Relaxed point defects in HgAlPSe (Pca21)

Each is one defect in a periodic cell, named by the atoms that it adds and removes. Nearby atoms may have rearranged, and its site needn't be the most stable one. Unless it was free, the lattice is the bulk crystal's, which may come from another functional.

Hg in place of one Se atom (Al12Hg13P12Se11, charge -1, atomic moments summing to 0.5 μB), relaxed in r2SCAN+rVV10:
48
Lattice="-6.9613 0 6.5969 0 -8.308 6.5969 6.9613 8.308 6.5969" pbc="T T T"
P 0.859 0.563 2.218
Al -0.597 -0.994 3.176
P -0.792 -0.558 5.494
P -4.198 0.725 5.591
P 2.759 0.781 5.579
Se -0.347 -5.31 5.886
Se 3.043 5.217 5.936
Se -0.442 3.15 6
Hg 0.539 -2.479 6.344
Al 0.596 1.061 6.515
Hg 4.021 2.68 6.539
Al -2.851 -0.956 6.567
Hg -0.152 -3.495 8.79
P -2.553 -0.835 8.941
P 4.11 -0.815 8.925
P 0.713 0.953 8.881
P 4.184 7.482 8.875
Se -3.099 -5.339 9.249
Se 3.918 3.135 9.219
Se -6.518 -3.107 9.321
Se -3.333 3.148 9.277
Se 0.388 5.255 9.356
Hg -0.756 2.73 9.743
Al -4.089 -7.422 9.828
Al -3.978 0.894 9.809
Al 2.918 1.03 9.783
Hg -3.864 -2.724 9.872
Al -0.323 -0.894 9.906
Hg -0.359 -5.898 10
Hg 2.995 5.653 10.035
Hg 2.065 -2.068 10.072
P -0.746 -0.751 12.247
P 2.757 0.758 12.154
Se -0.358 3.049 12.48
Se -3.842 -3.052 12.554
Se 3.105 5.224 12.67
Al -6.365 -7.416 13.089
Al 4.03 -1.006 13.108
Al 0.605 0.957 13.132
Al -2.902 -0.916 13.184
Hg 4.062 2.569 13.199
Hg 0.448 5.615 13.242
Hg -3.043 -5.674 13.252
Hg 0.518 -2.582 13.333
P 0.722 0.675 15.482
Al -0.692 -0.98 16.431
Hg -0.502 2.574 16.43
P -0.759 -0.813 18.805

Hg in place of one Se atom (Al12Hg13P12Se11, charge -3, atomic moments summing to 0.5 μB), relaxed in r2SCAN+rVV10:
48
Lattice="-6.9613 0 6.5969 0 -8.308 6.5969 6.9613 8.308 6.5969" pbc="T T T"
P 0.849 0.598 2.175
Al -0.593 -0.904 3.235
P -4.142 0.802 5.542
P 2.79 0.775 5.538
P -0.666 -0.795 5.58
Se -0.324 -5.355 5.759
Se -3.828 -3.036 6.042
Se 3.083 5.202 5.999
Se -0.377 3.053 6.156
Al -2.806 -0.892 6.518
Al 0.612 0.928 6.498
Hg 4.037 2.678 6.508
Hg 0.315 -2.656 7.258
Hg 0.586 -5.033 8.831
P 4.166 -0.883 8.859
P -2.613 -0.742 8.894
P 0.716 0.737 8.876
P 4.205 7.54 8.877
Se -3.21 -5.246 9.056
Se 3.833 3.067 9.212
Se -6.65 -3.082 9.273
Se -3.229 3.202 9.289
Se 0.417 5.227 9.382
Hg -0.677 2.594 9.647
Al 2.913 0.895 9.744
Al -4.049 -7.32 9.777
Hg -4.066 -2.537 9.818
Al -0.397 -1.179 9.847
Al -4.003 0.961 9.761
Hg 2.039 -2.202 9.99
Hg 3.008 5.709 10.018
Hg -1.14 -3.615 10.551
P 2.773 0.693 12.118
P -0.698 -0.736 12.217
Se -0.314 3.045 12.446
Se -4.021 -2.984 12.506
Al -6.327 -7.453 13.044
Al -2.868 -0.951 13.118
Al 4.072 -1.021 13.111
Al 0.632 0.961 13.116
Hg 4.129 2.51 13.086
Hg -3.047 -5.504 13.158
Hg 0.481 5.612 13.221
Hg 0.524 -2.584 13.355
P 0.753 0.668 15.464
Hg -0.553 2.565 16.307
Al -0.663 -0.994 16.386
P -0.738 -0.829 18.759

Hg in place of one P atom (Al12Hg13P11Se12, charge +1), relaxed in r2SCAN+rVV10:
48
Lattice="-6.9613 0 6.5969 0 -8.308 6.5969 6.9613 8.308 6.5969" pbc="T T T"
Al -0.844 -0.923 3.449
Hg -0.54 1.727 3.377
P -4.064 0.801 5.439
P 2.758 0.762 5.623
P -0.717 -0.823 5.779
Se -0.264 3.1 5.836
Se -0.369 -5.217 5.944
Se 3.079 5.24 5.963
Al -2.917 -0.947 6.565
Al 0.576 0.998 6.56
Hg 4.017 2.666 6.575
Hg 0.465 -2.658 6.902
Hg -5.653 -0.056 8.356
P -2.725 -0.85 8.946
P 4.163 -0.768 8.89
P 0.733 0.743 8.907
P 4.11 7.489 8.856
Se -3.138 3.117 9.141
Se -2.967 -5.214 9.207
Se 3.853 3.139 9.226
Se -6.58 -2.862 9.295
Se 0.325 5.226 9.251
Se 0.306 -3.232 9.458
Al -4.048 -7.289 9.69
Al 2.902 0.999 9.816
Hg -0.548 2.633 9.794
Hg 2.825 -2.553 9.933
Al -0.518 -1.031 9.868
Hg -3.908 -2.755 10.042
Al -3.667 1.015 9.987
Hg 2.858 5.684 9.964
P -0.733 -0.739 12.215
P 2.763 0.783 12.168
Se -0.394 3.088 12.472
Se 3.056 5.25 12.599
Al -6.292 -7.308 12.65
Se -3.929 -3.088 12.661
Hg -2.797 -5.632 13.03
Al -2.889 -0.98 13.135
Al 4.066 -0.957 13.086
Al 0.595 0.995 13.104
Hg 0.514 -2.598 13.229
Hg 3.996 2.641 13.187
Hg 0.449 5.628 13.179
P 0.705 0.79 15.466
Al -0.634 -0.965 16.367
Hg -0.582 2.648 16.432
P -0.741 -0.785 18.727

Hg in place of one P atom (Al12Hg13P11Se12, charge +3), loosely relaxed in r2SCAN+rVV10:
48
Lattice="-6.9613 0 6.5969 0 -8.308 6.5969 6.9613 8.308 6.5969" pbc="T T T"
Hg 0.637 0.966 2.374
Al -0.836 -1.351 3.383
P -4.094 0.743 5.539
P -0.73 -0.811 5.635
P 2.796 0.689 5.621
Se -0.283 -5.2 5.881
Se 3.093 5.137 6.041
Se -0.291 3.065 6.063
Al -2.908 -1.05 6.522
Al 0.624 0.908 6.504
Hg 4.122 2.555 6.55
Hg 0.564 -2.586 6.714
P 0.725 0.706 8.849
P -2.779 -0.872 8.883
P 4.188 -0.843 8.893
P 4.199 7.506 8.851
Se -3.257 -5.257 8.955
Se -6.494 -3.114 9.21
Se 3.831 3.061 9.197
Se 0.436 5.209 9.243
Se 0.427 -3.099 9.298
Se -3.063 3.093 9.254
Al -4.053 -7.372 9.768
Al -0.586 -0.991 9.833
Al 2.891 0.906 9.776
Hg -0.386 2.644 9.853
Al -3.663 0.963 9.984
Hg 2.96 5.654 9.974
Hg -3.954 -2.664 10.077
Hg 2.995 -2.626 10.071
Hg -1.145 -5.108 10.292
P 2.737 0.67 12.129
P -0.736 -0.755 12.187
Al -6.356 -7.332 12.525
Se -0.327 3.085 12.5
Se -3.872 -3.172 12.637
Se 3.132 5.133 12.572
Hg 4.208 2.449 12.861
Al -2.858 -1.054 13.147
Al 4.053 -1.031 13.085
Al 0.602 0.965 13.106
Hg 0.586 -2.516 13.228
Hg 0.613 5.686 13.166
Hg -2.908 -5.731 13.253
P 0.739 0.679 15.471
Hg -0.608 2.571 16.235
Al -0.615 -1.033 16.39
P -0.742 -0.851 18.765

Hg in place of one P atom (Al12Hg13P11Se12, charge -1), relaxed in r2SCAN+rVV10:
48
Lattice="-6.9613 0 6.5969 0 -8.308 6.5969 6.9613 8.308 6.5969" pbc="T T T"
Hg 0.634 0.422 1.933
Al -0.525 -1.189 3.449
P -4.186 0.77 5.425
Se -0.461 -5.135 5.596
P -0.804 -0.793 5.749
P 2.736 0.74 5.726
Se 3.077 5.207 5.969
Se -0.422 3.063 6.123
Hg 0.464 -2.719 6.631
Al -2.998 -0.923 6.587
Al 0.553 0.943 6.626
Hg 4.084 2.624 6.558
P 4.177 -0.842 8.894
P 4.327 7.445 8.882
P -3.013 -0.712 8.966
P 0.69 0.7 8.964
Se -2.703 -5.35 9.232
Se 3.773 3.048 9.23
Se -3.018 3.074 9.237
Se 0.448 5.206 9.248
Se -6.548 -3.263 9.251
Se 0.238 -2.995 9.28
Al -3.919 -7.361 9.698
Hg -3.846 -2.934 9.782
Al -0.776 -0.899 9.844
Al 2.885 0.9 9.826
Hg 2.873 -2.693 9.898
Hg -0.466 2.655 9.884
Al -4.213 1.105 10.026
Hg 2.982 5.718 10.019
Hg 0.577 -5.614 10.191
P -0.778 -0.784 12.211
P 2.78 0.745 12.182
Se -3.927 -3.11 12.545
Se -0.325 3.074 12.541
Se 3.01 5.246 12.643
Al -6.397 -7.19 12.768
Hg -3.037 -5.691 13.15
Al 4.103 -0.989 13.101
Al 0.601 0.928 13.078
Hg 0.494 -2.649 13.189
Al -2.922 -1.02 13.152
Hg 4.072 2.604 13.197
Hg 0.446 5.881 13.342
P 0.823 0.639 15.41
Hg -0.594 2.509 16.125
Al -0.593 -1.034 16.339
P -0.762 -0.732 18.647

Hg in place of one P atom (Al12Hg13P11Se12, charge -3), relaxed in r2SCAN+rVV10:
48
Lattice="-6.9613 0 6.5969 0 -8.308 6.5969 6.9613 8.308 6.5969" pbc="T T T"
Hg 1.07 0.432 2.199
Al -0.67 -1.071 3.304
P -4.126 0.83 5.452
P 2.916 0.859 5.584
P -0.719 -0.802 5.664
Se -0.275 3.007 5.746
Se -0.452 -5.266 5.856
Se 3.116 5.185 5.98
Al 0.686 0.943 6.45
Al -2.881 -0.859 6.585
Hg 4.204 2.634 6.71
Hg 0.37 -2.728 6.768
P 4.197 -0.845 8.832
P 0.803 0.629 8.832
P -2.586 -0.746 8.925
P 4.159 7.464 8.868
Se -3.451 -5.098 9.158
Se -2.773 3.191 9.151
Se 3.802 3.061 9.344
Se 0.386 5.13 9.311
Se -6.781 -3.301 9.363
Se 0.404 -3.302 9.367
Hg -0.965 -6.239 9.549
Al -4.063 -7.339 9.7
Al -0.468 -1.132 9.796
Al 2.932 0.89 9.791
Al -3.773 1.116 9.829
Hg 2.958 -2.715 9.893
Hg -4.512 -1.944 10.041
Hg -0.336 2.457 10.011
Hg 2.883 5.718 10.032
P 2.77 0.688 12.146
P -0.671 -0.899 12.172
Se -3.961 -3.03 12.517
Se -0.19 3.05 12.594
Se 3.017 5.35 12.665
Al -6.321 -7.339 12.975
Hg -2.848 -5.604 13.051
Al -2.867 -0.979 13.064
Al 4.109 -1.011 13.089
Al 0.607 0.856 13.077
Hg 3.945 2.614 13.198
Hg 0.468 -2.819 13.261
Hg 0.689 6.352 13.682
P 0.736 0.569 15.419
Hg -0.513 2.475 16.332
Al -0.632 -1.08 16.364
P -0.775 -0.726 18.649

Hg in place of one P atom (Al12Hg13P11Se12, charge +2, atomic moments summing to 0.4 μB), loosely relaxed in r2SCAN+rVV10:
48
Lattice="-6.9613 0 6.5969 0 -8.308 6.5969 6.9613 8.308 6.5969" pbc="T T T"
Hg 0.658 0.851 2.209
Al -0.699 -1.189 3.427
P -4.135 0.74 5.504
Se -0.314 -5.117 5.658
P -0.751 -0.834 5.712
P 2.797 0.681 5.68
Se -0.274 3.047 6.089
Se 3.121 5.156 6.056
Al -2.95 -1.03 6.535
Al 0.617 0.876 6.545
Hg 4.129 2.559 6.56
Hg 0.539 -2.667 6.702
Se -3.203 -5.28 8.941
P -2.816 -0.877 8.903
P 4.189 -0.863 8.899
P 0.711 0.707 8.89
P 4.263 7.509 8.873
Se -6.518 -3.066 9.199
Se 3.822 3.046 9.2
Se 0.424 -3.107 9.314
Se -3.125 3.026 9.255
Se 0.445 5.218 9.257
Al -4.043 -7.389 9.745
Al -0.614 -1.003 9.83
Al 2.894 0.893 9.785
Hg -0.434 2.655 9.851
Al -3.811 0.906 10.017
Hg 3.008 5.663 9.976
Hg -3.983 -2.708 10.057
Hg 3.018 -2.67 10.069
Hg -1.095 -5.165 10.299
P 2.754 0.675 12.137
P -0.74 -0.772 12.185
Se -0.32 3.097 12.5
Se -3.866 -3.191 12.636
Se 3.086 5.149 12.582
Al -6.358 -7.227 12.773
Hg 4.227 2.488 12.822
Al 4.102 -1.008 13.098
Al 0.605 0.96 13.076
Hg -2.903 -5.779 13.235
Hg 0.596 -2.524 13.236
Al -2.86 -1.074 13.157
Hg 0.568 5.769 13.164
P 0.755 0.67 15.421
Hg -0.571 2.579 16.167
Al -0.604 -1.01 16.387
P -0.728 -0.744 18.734

Hg in place of one P atom (Al12Hg13P11Se12, charge -2, atomic moments summing to 0.5 μB), relaxed in r2SCAN+rVV10:
48
Lattice="-6.9613 0 6.5969 0 -8.308 6.5969 6.9613 8.308 6.5969" pbc="T T T"
Hg 1.049 0.366 2.114
Al -0.667 -1.003 3.381
P -4.099 0.836 5.433
P 2.875 0.82 5.599
P -0.716 -0.817 5.72
Se -0.431 -5.225 5.765
Se -0.243 3.04 5.819
Se 3.129 5.232 5.99
Al 0.662 0.945 6.497
Al -2.902 -0.872 6.572
Hg 4.117 2.673 6.645
Hg 0.392 -2.734 6.817
P -2.602 -0.79 8.917
P 4.213 -0.831 8.873
P 0.79 0.634 8.868
P 4.191 7.501 8.883
Se -3.408 -5.071 9.153
Se -2.899 3.144 9.154
Se -6.776 -3.22 9.32
Se 3.788 3.075 9.295
Se 0.385 5.145 9.329
Se 0.399 -3.301 9.404
Al -4.041 -7.298 9.689
Hg -0.904 -6.247 9.667
Al -0.475 -1.131 9.825
Al 2.929 0.909 9.806
Hg 2.942 -2.685 9.912
Al -3.765 1.026 9.864
Hg -0.41 2.489 9.931
Hg -4.443 -2.082 10.013
Hg 2.905 5.738 10.003
P -0.675 -0.867 12.192
P 2.802 0.73 12.159
Se -3.957 -3.031 12.535
Se -0.259 3.026 12.549
Se 3.033 5.326 12.637
Al -6.267 -7.243 12.943
Hg -2.814 -5.611 13.034
Al -2.86 -0.983 13.101
Al 4.132 -0.968 13.111
Al 0.632 0.87 13.089
Hg 4.006 2.639 13.214
Hg 0.477 -2.767 13.285
Hg 0.491 5.889 13.429
P 0.746 0.602 15.432
Hg -0.548 2.513 16.25
Al -0.607 -1.055 16.403
P -0.702 -0.711 18.725

Hg in place of one P atom (Al12Hg13P11Se12, charge -4, atomic moments summing to 0.5 μB), relaxed in r2SCAN+rVV10:
48
Lattice="-6.9613 0 6.5969 0 -8.308 6.5969 6.9613 8.308 6.5969" pbc="T T T"
Hg 1.078 0.63 2.11
Al -0.632 -1.03 3.278
P -4.11 0.814 5.444
P 2.932 0.821 5.594
P -0.699 -0.819 5.652
Se -0.449 -5.27 5.794
Se -0.278 2.973 5.819
Se 3.142 5.202 5.948
Al 0.701 0.911 6.47
Al -2.854 -0.856 6.595
Hg 0.347 -2.784 6.748
Hg 4.193 2.657 6.672
P 4.212 -0.87 8.826
P 0.808 0.588 8.847
P 4.182 7.479 8.844
P -2.622 -0.773 8.921
Se -3.439 -5.103 9.169
Se -2.714 3.202 9.232
Se -6.869 -3.3 9.278
Se 3.77 3.037 9.334
Se 0.419 5.116 9.301
Se 0.377 -3.328 9.369
Al -4.057 -7.345 9.692
Hg -1.039 -6.327 9.731
Al -0.511 -1.15 9.784
Al 2.936 0.857 9.791
Al -3.732 1.122 9.832
Hg 2.905 -2.706 9.861
Hg 2.935 5.701 9.989
Hg -0.274 2.439 10.052
Hg -4.778 -1.608 10.269
P 2.793 0.694 12.147
P -0.664 -0.915 12.168
Se -3.938 -3.065 12.501
Se -0.148 3.037 12.63
Se 3.052 5.342 12.628
Al -6.346 -7.346 12.881
Hg -2.939 -5.573 13.132
Al -2.859 -1.016 13.061
Al 4.132 -1.001 13.076
Al 0.625 0.829 13.076
Hg 0.485 -2.846 13.24
Hg 3.917 2.671 13.178
Hg 0.785 6.406 13.722
P 0.74 0.544 15.414
Hg -0.532 2.477 16.253
Al -0.618 -1.114 16.358
P -0.751 -0.776 18.634

Hg in place of one Al atom (Al11Hg13P12Se12, charge -1), relaxed in r2SCAN+rVV10:
48
Lattice="-6.9613 0 6.5969 0 -8.308 6.5969 6.9613 8.308 6.5969" pbc="T T T"
P 0.731 0.783 2.468
Al -0.59 -0.954 3.276
P -4.037 0.786 5.48
P -0.7 -0.745 5.632
P 2.793 0.778 5.615
Se -0.453 -5.069 5.859
Se -0.291 3.106 5.946
Se 3.029 5.189 6.004
Al -2.864 -0.934 6.519
Al 0.624 0.976 6.528
Hg 0.442 -2.652 6.649
Hg 4.078 2.629 6.604
P -2.779 -0.762 8.898
P 4.182 -0.805 8.876
P 0.731 0.738 8.885
P 4.227 7.516 8.858
Se -3.125 -5.201 9.145
Se -3.086 3.085 9.21
Se -6.584 -3.057 9.258
Se 0.38 -3.059 9.306
Se 3.866 3.069 9.251
Se 0.425 5.222 9.271
Al -4.028 -7.345 9.751
Al -0.615 -0.961 9.83
Al 2.895 0.942 9.813
Hg -0.603 -5.659 9.874
Hg -4.014 -2.629 9.946
Al -4.057 0.977 9.866
Hg -0.528 2.614 9.852
Hg 2.979 -2.661 9.968
Hg 3.007 5.706 10.002
P -0.75 -0.754 12.197
P 2.735 0.735 12.169
Se -0.337 3.072 12.511
Se -3.9 -3.091 12.584
Se 3.046 5.271 12.622
Hg -2.859 -5.665 13.125
Al -2.907 -0.981 13.12
Al 4.043 -1.006 13.095
Al 0.586 0.958 13.117
Hg 4.064 2.608 13.054
Hg -6.271 -7.448 13.181
Hg 0.446 5.744 13.238
Hg 0.469 -2.6 13.251
P 0.733 0.726 15.47
Al -0.614 -1.005 16.391
Hg -0.491 2.593 16.491
P -0.839 -0.84 18.698

Al in place of one Se atom (Al13Hg12P12Se11, charge +1), loosely relaxed in r2SCAN+rVV10:
48
Lattice="-6.9613 0 6.5969 0 -8.308 6.5969 6.9613 8.308 6.5969" pbc="T T T"
P 0.796 0.669 2.321
Al -0.622 -0.902 3.263
P -0.759 -0.7 5.647
P 2.767 0.727 5.613
P -4.187 0.771 5.634
Se -0.258 3.115 5.68
Se -0.544 -5.444 5.83
Se 3.065 5.268 5.889
Hg 0.044 -2.939 6.12
Al 0.616 1.037 6.51
Hg 3.873 2.718 6.547
Al -2.895 -0.944 6.61
Al 1.999 -3.988 8.403
P 0.685 0.938 8.893
P 4.19 7.538 8.915
P -2.623 -0.874 8.989
P 4.115 -0.798 9.03
Se -3.091 3.016 9.207
Se 3.817 3.19 9.233
Se -2.885 -5.225 9.334
Hg -0.082 -5.162 9.31
Se 0.399 5.342 9.331
Se -6.643 -3.092 9.4
Hg -4.074 -2.739 9.652
Al -4.028 0.865 9.847
Al 2.896 1.049 9.807
Al -4.005 -7.326 9.876
Al -0.463 -0.835 9.97
Hg -0.265 2.868 10.032
Hg 1.899 -2 10.105
Hg 2.965 5.753 10.069
P 2.692 0.761 12.178
P -0.805 -0.809 12.317
Se -0.426 3.055 12.652
Se 3.025 5.26 12.689
Se -4.065 -3.134 12.879
Hg -2.677 -5.746 12.996
Al 4.022 -0.957 13.146
Al -6.329 -7.421 13.198
Al 0.557 0.914 13.189
Hg 0.532 -2.669 13.274
Al -2.954 -0.949 13.307
Hg 3.784 2.636 13.319
Hg 0.385 5.656 13.296
P 0.785 0.72 15.536
Hg -0.66 2.526 16.27
Al -0.675 -0.912 16.499
P -0.764 -0.748 18.86

Al in place of one Se atom (Al13Hg12P12Se11, charge +3), relaxed in r2SCAN+rVV10:
48
Lattice="-6.9613 0 6.5969 0 -8.308 6.5969 6.9613 8.308 6.5969" pbc="T T T"
P 0.654 0.877 2.331
Al -0.684 -0.802 3.256
P -0.842 -0.625 5.629
P -4.278 0.739 5.61
P 2.704 0.658 5.587
Se -0.239 3.149 5.76
Se -0.499 -5.284 5.866
Hg 0.188 -2.757 6.051
Se 3.057 5.152 6.223
Al 0.588 1.015 6.524
Hg 4.083 2.447 6.52
Al -2.974 -0.982 6.551
Al 2.09 -3.984 8.41
P -2.844 -0.914 8.931
P 4.149 -0.772 8.94
P 0.694 0.758 8.894
P 4.117 7.529 8.962
Se -3.061 2.905 9.117
Se 3.76 3.075 9.176
Se -2.852 -5.264 9.322
Se 0.374 5.308 9.344
Se -6.712 -2.99 9.362
Hg -0.003 -4.962 9.531
Hg -4.103 -2.94 9.577
Al -4.155 0.852 9.823
Al -4.082 -7.32 9.862
Al 2.847 0.982 9.88
Al -0.813 -0.634 9.962
Hg -0.246 2.771 9.983
Hg 3.001 5.651 10.068
Hg 3.261 -2.5 10.409
P 2.689 0.732 12.22
P -0.816 -0.807 12.279
P 6.154 -0.706 12.26
Se -0.386 3.097 12.602
Se 2.998 5.191 12.676
Hg -2.645 -5.874 12.792
Se -4.061 -3.226 12.838
Al -6.404 -7.324 13.185
Al -3.004 -1.053 13.181
Al 4.015 -0.943 13.223
Al 0.542 0.947 13.168
Hg 0.433 -2.645 13.315
Hg 3.899 2.595 13.271
Hg 0.435 5.763 13.286
P 0.71 0.792 15.513
Hg -0.668 2.622 16.348
Al -0.618 -0.899 16.505

Al in place of one Se atom (Al13Hg12P12Se11, charge +5), relaxed in r2SCAN+rVV10:
48
Lattice="-6.9613 0 6.5969 0 -8.308 6.5969 6.9613 8.308 6.5969" pbc="T T T"
P 0.705 0.53 2.355
Al -0.774 -0.999 3.323
P 2.793 0.746 5.643
Se -0.005 3.232 5.59
P -0.84 -0.533 5.666
P -4.225 0.91 5.705
Hg 0.738 -2.239 6.14
Hg -2.297 2.425 6.056
Se 3.108 5.2 6.163
Se -0.144 -5.135 6.352
Al 0.664 1.106 6.511
Al -2.937 -0.898 6.662
Hg 4.001 2.579 6.756
P 0.717 0.847 8.874
P 4.094 -0.773 8.987
P -2.812 -0.734 8.997
Se -3.527 3.127 8.989
P 4.069 7.583 9
Se -3.161 -5.097 9.316
Se 0.283 5.297 9.251
Se -6.74 -3.131 9.448
Se 3.768 3.16 9.376
Hg -0.765 -5.953 9.533
Hg -4.245 -2.536 9.766
Hg 6.252 2.591 9.802
Al -4.141 -7.257 9.892
Al -4.168 0.979 9.902
Al 2.853 1.007 9.918
Al -0.789 -0.441 10.03
Hg -0.212 2.814 10.007
Hg 2.798 5.768 10.04
Hg 3.319 -2.708 10.235
P -0.741 -0.724 12.317
P 2.722 0.783 12.261
Se -3.833 -3.137 12.556
Se -0.439 3.103 12.604
Se 2.975 5.361 12.67
Al -6.493 -7.462 13.234
Hg 0.578 -2.547 13.234
Al 4.025 -0.918 13.243
Al 0.571 1.012 13.236
Al -2.882 -0.94 13.25
Hg 3.553 2.818 13.277
Hg 0.344 5.643 13.372
Al -4.822 -5.127 13.594
P 0.674 0.78 15.597
Al -0.687 -0.921 16.494
P -0.797 -0.803 18.85

Al in place of one Se atom (Al13Hg12P12Se11, charge -1), relaxed in r2SCAN+rVV10:
48
Lattice="-6.9613 0 6.5969 0 -8.308 6.5969 6.9613 8.308 6.5969" pbc="T T T"
P 0.812 0.499 2.217
Al -0.588 -1.046 3.226
P -0.781 -0.648 5.527
P -4.218 0.784 5.566
P 2.765 0.757 5.555
Se -0.357 -5.295 5.903
Se -0.418 3.08 5.894
Se 3.118 5.221 6.129
Al -2.893 -0.914 6.52
Al 0.588 1.012 6.477
Hg 4.077 2.578 6.56
Hg 0.14 -2.462 6.969
P 0.781 0.879 8.847
P -2.648 -0.817 8.907
P 4.218 -0.751 8.877
P 4.217 7.51 8.905
Al 0.642 -3.394 9.226
Se -3.244 3.107 9.219
Se 3.949 3.13 9.217
Se -2.984 -5.278 9.251
Se -6.522 -3.161 9.318
Se 0.38 5.213 9.315
Hg -0.175 -5.643 9.61
Al -4.026 -7.354 9.813
Al -0.417 -0.904 9.756
Al -4.035 0.903 9.785
Al 2.958 1.031 9.783
Hg -0.692 2.636 9.768
Hg -3.908 -2.684 9.966
Hg 2.963 5.678 9.986
Hg 2.675 -2.298 10.181
P 2.784 0.754 12.142
P -0.721 -0.839 12.154
Se -0.335 3.004 12.468
Se -4.069 -3.033 12.628
Se 3.076 5.248 12.628
Al -6.371 -7.409 13.098
Hg -2.992 -5.588 13.113
Al -2.911 -0.995 13.107
Al 4.083 -0.959 13.144
Al 0.613 0.891 13.085
Hg 4.045 2.609 13.196
Hg 0.465 -2.712 13.265
Hg 0.455 5.637 13.294
P 0.78 0.68 15.447
Al -0.597 -0.982 16.42
Hg -0.457 2.542 16.468
P -0.733 -0.82 18.784

Al in place of one Se atom (Al13Hg12P12Se11, charge -3), relaxed in r2SCAN+rVV10:
48
Lattice="-6.9613 0 6.5969 0 -8.308 6.5969 6.9613 8.308 6.5969" pbc="T T T"
P 0.774 0.505 2.187
Al -0.612 -1.017 3.245
P -0.721 -0.687 5.542
P -4.165 0.813 5.568
P 2.783 0.797 5.578
Se -0.322 -5.339 5.871
Se -0.369 3.033 5.972
Se 3.111 5.233 6.018
Al -2.835 -0.888 6.512
Al 0.613 0.954 6.544
Hg 4.04 2.703 6.546
Hg 0.254 -2.591 7.025
P -2.767 -0.694 8.883
P 4.284 -0.742 8.905
P 0.782 0.651 8.905
P 4.203 7.516 8.897
Se -3.081 -5.239 9.208
Se -6.563 -3.148 9.342
Se -3.126 3.113 9.267
Se 3.885 3.075 9.253
Se 0.38 5.173 9.266
Hg -0.083 -5.594 9.546
Al 0.248 -3.21 9.459
Hg 2.587 -2.474 9.713
Hg -0.632 2.472 9.725
Al -4.013 -7.323 9.818
Al 2.94 0.93 9.825
Al -4.105 0.969 9.792
Hg -3.868 -2.641 9.928
Al -0.654 -0.993 9.914
Hg 2.918 5.673 9.939
P 2.802 0.753 12.188
P -0.712 -0.687 12.28
Se -0.31 3.046 12.467
Se -3.91 -2.986 12.552
Se 3.11 5.284 12.607
Al -6.343 -7.443 13.066
Hg -2.97 -5.536 13.146
Hg 0.469 -2.697 13.136
Al 4.092 -1 13.131
Al -2.862 -0.916 13.162
Al 0.65 0.977 13.162
Hg 4.084 2.62 13.185
Hg 0.475 5.611 13.321
P 0.805 0.684 15.499
Al -0.557 -1.021 16.406
Hg -0.506 2.534 16.445
P -0.708 -0.854 18.773

Al in place of one Se atom (Al13Hg12P12Se11, charge +2, atomic moments summing to 0.5 μB), loosely relaxed in r2SCAN+rVV10:
48
Lattice="-6.9613 0 6.5969 0 -8.308 6.5969 6.9613 8.308 6.5969" pbc="T T T"
P 0.667 0.801 2.331
Al -0.66 -0.856 3.274
P -4.241 0.749 5.625
P 2.718 0.654 5.586
P -0.804 -0.698 5.652
Se -0.24 3.092 5.703
Se -0.52 -5.365 5.812
Hg 0.18 -2.859 6.107
Se 3.089 5.228 6.196
Al 0.593 0.996 6.519
Hg 4.03 2.506 6.497
Al -2.953 -0.985 6.557
Al 2.088 -3.882 8.526
P -2.804 -0.926 8.94
P 4.221 -0.629 8.949
P 0.709 0.773 8.9
P 4.151 7.547 8.959
Se -3.081 2.874 9.139
Se 3.773 3.16 9.166
Se -2.862 -5.249 9.339
Hg -0.069 -4.985 9.313
Se 0.338 5.286 9.335
Se -6.697 -3.05 9.381
Hg -4.103 -2.906 9.607
Al -4.149 0.826 9.82
Al -4.04 -7.318 9.884
Al 2.872 1.059 9.865
Al -0.762 -0.659 9.974
Hg -0.337 2.756 9.972
Hg 2.943 5.698 10.024
Hg 2.948 -2.33 10.324
P 2.708 0.768 12.206
P -0.786 -0.844 12.289
Se -0.393 3.056 12.606
Se 2.981 5.215 12.654
Hg -2.646 -5.846 12.924
Se -4.043 -3.199 12.911
Al -6.374 -7.361 13.193
Al -2.973 -1.018 13.23
Al 4.037 -0.912 13.207
Al 0.563 0.915 13.17
Hg 0.458 -2.737 13.279
Hg 3.862 2.65 13.29
Hg 0.398 5.721 13.315
P 0.771 0.755 15.516
Hg -0.684 2.552 16.286
Al -0.607 -0.903 16.506
P -0.779 -0.723 18.856

Al in place of one Se atom (Al13Hg12P12Se11, charge +4, atomic moments summing to 0.6 μB), loosely relaxed in r2SCAN+rVV10:
48
Lattice="-6.9613 0 6.5969 0 -8.308 6.5969 6.9613 8.308 6.5969" pbc="T T T"
P 0.679 0.524 2.322
Al -0.796 -0.961 3.345
Se 0.356 3.26 5.322
P -0.841 -0.465 5.686
P 2.806 0.68 5.663
P -4.307 0.903 5.716
Hg 0.755 -2.205 6.135
Hg -2.055 2.536 6.128
Se 3.132 5.206 6.21
Se -0.129 -5.184 6.347
Al 0.682 1.171 6.482
Al -2.955 -0.822 6.657
Hg 3.989 2.525 6.801
P 0.69 0.928 8.859
P 4.03 -0.802 9.004
P -2.827 -0.717 8.999
Se -3.56 3.109 9.02
P 4.032 7.578 9.031
Se 0.263 5.334 9.186
Se -3.208 -5.133 9.309
Se -6.726 -3.075 9.445
Se 3.862 3.113 9.408
Hg -0.802 -5.958 9.513
Hg -4.188 -2.571 9.794
Al -4.207 -7.286 9.928
Al -4.209 0.973 9.922
Al 2.824 1.018 9.93
Al -0.812 -0.369 10.027
Hg -0.313 2.888 9.957
Hg 2.812 5.668 9.989
Hg 6.423 2.69 10.128
Hg 3.29 -2.755 10.261
P 6.085 -0.861 12.245
P -0.746 -0.713 12.317
P 2.689 0.798 12.282
Se -3.831 -3.197 12.561
Se -0.477 3.103 12.584
Se 2.979 5.399 12.664
Hg 0.553 -2.603 13.121
Al -6.519 -7.549 13.18
Al -2.88 -1.005 13.264
Al 3.987 -0.905 13.275
Al 0.537 1.032 13.261
Hg 3.525 2.859 13.252
Hg 0.333 5.615 13.343
Al -4.699 -5.291 13.496
P 0.601 0.818 15.622
Al -0.738 -0.915 16.489
